Relaxed structures from a DFT study of a free-standing 1.05 nm thick (110) film of RuAl (Pm-3m); 5 atomic layers, with 7.9 N atoms/nm² adsorbed in an ordered layer on the top face

They can include metastable forms, forms that only their symmetry keeps from distorting, and reference structures, such as a clean host or a free molecule. Many lattices were held, and may come from another functional.

A film (5 Al, 1 N and 5 Ru atoms), relaxed in PBEsol:
11
Lattice="2.983 0 0 0 4.2186 0 0 0 23.4" pbc="T T F"
Ru 0.01 0.007 7.476
Al 1.501 2.116 7.459
Al 1.5 0.007 9.556
Ru 0.008 2.116 9.56
Ru 0.006 0.006 11.638
Al 1.498 2.116 11.661
Al 1.496 0.003 13.725
Ru 0.003 2.112 13.791
Al 1.493 2.107 15.798
Ru 0 4.216 16.222
N 2.979 4.205 17.867

A film (5 Al, 1 N and 5 Ru atoms), relaxed in PBEsol:
11
Lattice="2.983 0 0 0 4.2186 0 0 0 23.4" pbc="T T F"
Ru 0.005 0.027 7.518
Al 1.497 2.137 7.511
Al 1.496 0.074 9.592
Ru 0.005 2.185 9.62
Ru 0.005 0.057 11.679
Al 1.496 2.168 11.722
Al 1.496 0.076 13.708
Ru 0.004 2.187 13.88
Al 1.497 2.121 15.899
Ru 0.005 0.075 15.999
N 1.497 3.685 17.008

A film (5 Al, 1 N and 5 Ru atoms), relaxed in PBEsol:
11
Lattice="2.983 0 0 0 4.2186 0 0 0 23.4" pbc="T T F"
Al 1.543 2.121 7.525
Ru 0.052 0.013 7.582
Ru 0.052 2.108 9.622
Al 1.543 0 9.674
Al 1.541 2.101 11.697
Ru 0.05 4.211 11.77
Ru 0.049 2.14 13.795
Al 1.54 0.031 13.892
Al 1.541 2.204 15.823
Ru 0.048 0.05 16.05
N 0.049 1.921 16.833

A film (5 Al, 1 N and 5 Ru atoms), relaxed in PBEsol:
11
Lattice="2.983 0 0 0 4.2186 0 0 0 23.4" pbc="T T F"
Al 1.421 2.039 7.518
Ru 2.913 4.153 7.515
Ru 2.916 1.977 9.628
Al 1.426 4.092 9.587
Al 1.428 1.974 11.748
Ru 2.92 4.077 11.675
Al 1.431 4.091 13.713
Ru 2.923 2.006 13.907
Ru 2.926 0.09 15.816
Al 1.434 2.266 16.268
N 2.926 1.387 17.114

A film (5 Al, 1 N and 5 Ru atoms), relaxed in r2SCAN:
11
Lattice="2.983 0 0 0 4.2186 0 0 0 23.4" pbc="T T F"
Ru 0.004 0.159 7.514
Al 1.495 2.265 7.567
Al 1.495 0.126 9.609
Ru 0.004 2.231 9.654
Ru 0.004 0.143 11.714
Al 1.495 2.252 11.757
Al 1.495 0.112 13.745
Ru 0.004 2.223 13.922
Al 1.495 2.287 15.929
Ru 0.004 0.121 16.062
N 1.495 0.762 17.068

A film (5 Al, 1 N and 5 Ru atoms, net moment 0.7 μB), relaxed in r2SCAN:
11
Lattice="2.983 0 0 0 4.2186 0 0 0 23.4" pbc="T T F"
Ru 0.004 0.158 7.518
Al 1.495 2.265 7.558
Al 1.495 0.126 9.618
Ru 0.004 2.231 9.643
Ru 0.004 0.141 11.717
Al 1.495 2.25 11.753
Al 1.495 0.112 13.746
Ru 0.004 2.223 13.922
Al 1.495 2.289 15.93
Ru 0.004 0.122 16.065
N 1.495 0.765 17.07
